Relaxed structures from a DFT study of Hf on In's site next to interstitial O in InGaZnO4 (P2/m); Ga and Zn ordered in rows, on the In site with 6 O at a mean 2.19 Å

They can include metastable forms, forms that only their symmetry keeps from distorting, and reference structures, such as a clean host or a free molecule. Many lattices were held, and may come from another functional. Learned potentials proposed many of the starting structures, and made any amorphous part.

A supercell with the defect (24 Ga, 1 Hf, 23 In, 97 O and 24 Zn atoms, net moment 1 μB), relaxed in HSE06:
169
Lattice="-6.6269 -7.6318 8.5523 -6.6422 7.5823 -8.6074 -3.3892 -9.5682 -8.6349" pbc="T T T"
O -9.948 -1.933 -14.962
Ga -8.348 -2.911 -14.731
O -13.248 -5.798 -12.835
O -6.723 -5.759 -12.797
O -8.369 -2.916 -12.797
O -10.012 -0.067 -12.793
O -9.997 -5.771 -12.684
O -11.638 -2.915 -12.687
O -8.314 2.811 -12.669
In -11.662 -4.836 -11.677
In -8.367 -4.816 -11.677
In -10.013 -1.968 -11.659
In -6.704 -1.936 -11.673
In -8.342 0.9 -11.667
O -11.802 -6.815 -10.758
O -6.748 -3.846 -10.653
O -8.369 -1.014 -10.674
O -8.371 -6.724 -10.557
O -10.014 -3.886 -10.556
Zn -11.685 -6.749 -8.764
Ga -14.986 -6.763 -8.651
Zn -6.702 -3.853 -8.663
Zn -8.346 -1.013 -8.687
Ga -13.341 -9.6 -8.648
Ga -6.708 -9.589 -8.636
Ga -8.376 -6.736 -8.611
Zn -5.05 -6.708 -8.649
Ga -10.021 -3.881 -8.602
Ga -5.039 -0.999 -8.594
Ga -6.672 1.854 -8.602
O -13.38 -7.726 -8.388
O -6.765 -7.71 -8.418
O -8.409 -4.856 -8.41
O -10.047 -2.005 -8.449
O -6.713 3.735 -8.405
O -9.982 -7.657 -8.346
O -11.619 -4.822 -8.346
O -4.991 -4.767 -8.292
O -6.638 -1.917 -8.281
O -8.259 0.916 -8.31
O -13.376 -9.642 -6.49
O -6.725 -9.611 -6.474
O -15.039 -6.776 -6.492
O -8.395 -6.754 -6.469
O -10.048 -3.884 -6.47
O -11.707 -1.083 -6.54
O -8.324 4.728 -6.461
O -9.946 -9.557 -6.377
O -11.592 -6.7 -6.352
O -4.961 -6.676 -6.358
O -13.25 -3.863 -6.369
O -3.404 -3.871 -6.435
O -5.059 -1.009 -6.424
O -9.842 1.936 -6.395
O -6.683 1.853 -6.448
O -6.62 -3.818 -6.331
O -8.273 -0.957 -6.307
O -4.92 4.779 -6.325
Ga -8.331 -10.529 -6.171
Ga -9.993 -7.676 -6.162
Ga -11.633 -4.825 -6.156
Ga -8.278 0.923 -6.153
Zn -11.663 -10.555 -6.096
Zn -5.016 -10.502 -6.063
Zn -13.315 -7.691 -6.117
Zn -6.686 -7.671 -6.074
Ga -3.355 -7.645 -6.116
Zn -8.344 -4.809 -6.063
Ga -5.006 -4.788 -6.129
Ga -6.658 -1.933 -6.128
Zn -3.351 -1.929 -6.052
Zn -10.002 -1.932 -6.01
Zn -4.994 0.926 -6.04
Zn -6.641 3.783 -6.036
O -10.751 0.236 -4.392
O -8.34 -10.527 -4.23
O -9.992 -7.685 -4.224
O -11.638 -4.835 -4.215
O -5.003 -4.801 -4.193
O -13.267 -1.986 -4.227
O -6.649 -1.942 -4.189
O -8.256 0.985 -4.191
O -10.077 -13.234 -4.072
O -11.664 -10.49 -4.112
O -13.302 -7.664 -4.127
O -6.639 -7.658 -4.092
O -8.274 -4.834 -4.081
O -3.304 -1.908 -4.066
O -4.967 0.943 -4.054
O -9.86 -2.088 -4.042
Hf -10.021 1.824 -3.268
In -11.713 -12.384 -3.076
In -8.353 -12.429 -3.12
In -10.001 -9.581 -3.107
In -6.676 -9.574 -3.091
In -11.649 -6.739 -3.115
In -8.314 -6.737 -3.088
In -5.011 -6.699 -3.058
In -13.291 -3.893 -3.108
In -6.652 -3.852 -3.066
In -3.334 -3.825 -3.063
In -11.587 -1.124 -3.05
In -8.3 -1.001 -3.078
In -4.981 -0.978 -3.069
In -3.34 1.9 -3.055
In -9.942 -3.927 -3.046
In -6.632 1.883 -3.038
O -11.746 -14.327 -2.091
O -6.717 -11.499 -2.106
O -8.355 -8.646 -2.106
O -9.998 -5.82 -2.085
O -3.365 -5.741 -2.059
O -11.641 -2.981 -2.061
O -5.005 -2.892 -2.076
O -6.666 -0.05 -2.068
O -8.245 -14.378 -1.989
O -9.998 -11.461 -1.963
O -11.657 -8.63 -1.982
O -13.295 -5.784 -1.991
O -1.65 -2.849 -1.952
O -9.937 0.069 -1.96
O -5.024 -8.605 -1.949
O -6.657 -5.761 -1.948
O -8.287 -2.907 -1.933
O -3.301 -0.009 -1.945
Zn -6.686 -11.486 -0.117
Zn -8.34 -8.626 -0.126
Zn -9.979 -5.77 -0.099
Zn -3.323 -5.721 -0.071
Zn -11.615 -2.915 -0.069
Zn -4.988 -2.881 -0.091
Zn -6.634 -0.033 -0.079
Ga -10.013 -11.482 -0.032
Ga -5.033 -8.627 -0.002
Ga -6.68 -5.76 -0.002
Ga -8.299 -2.908 0.004
Ga -1.664 -2.853 -0.007
O -9.953 -15.259 0.196
O -8.404 -12.468 0.154
O -10.056 -9.598 0.179
O -11.693 -6.752 0.16
O -5.046 -6.727 0.198
O -6.686 -3.87 0.176
O -11.555 -0.961 0.233
O -8.354 -1.018 0.182
O -1.685 -0.965 0.164
O -6.652 -9.555 0.254
O -8.288 -6.703 0.26
O -9.904 -3.834 0.29
O -3.268 -3.765 0.283
O -4.918 -0.945 0.304
O -6.731 -5.771 2.073
O -8.32 -2.922 2.143
O -8.252 -8.576 2.266
O -9.907 -5.715 2.251
O -4.904 -2.845 2.29
Ga -6.651 -9.565 2.427
Ga -8.301 -6.695 2.431
Ga -9.928 -3.831 2.447
Ga -3.278 -3.785 2.446
Zn -8.328 -12.425 2.506
Zn -4.97 -6.679 2.454
Zn -6.61 -3.864 2.59
O -5.119 -5.597 4.221
O -8.3 -6.667 4.385
In -8.277 -8.586 5.469
In -6.715 -5.642 5.562
O -6.565 -7.599 6.416
Zn -6.602 -7.616 8.45
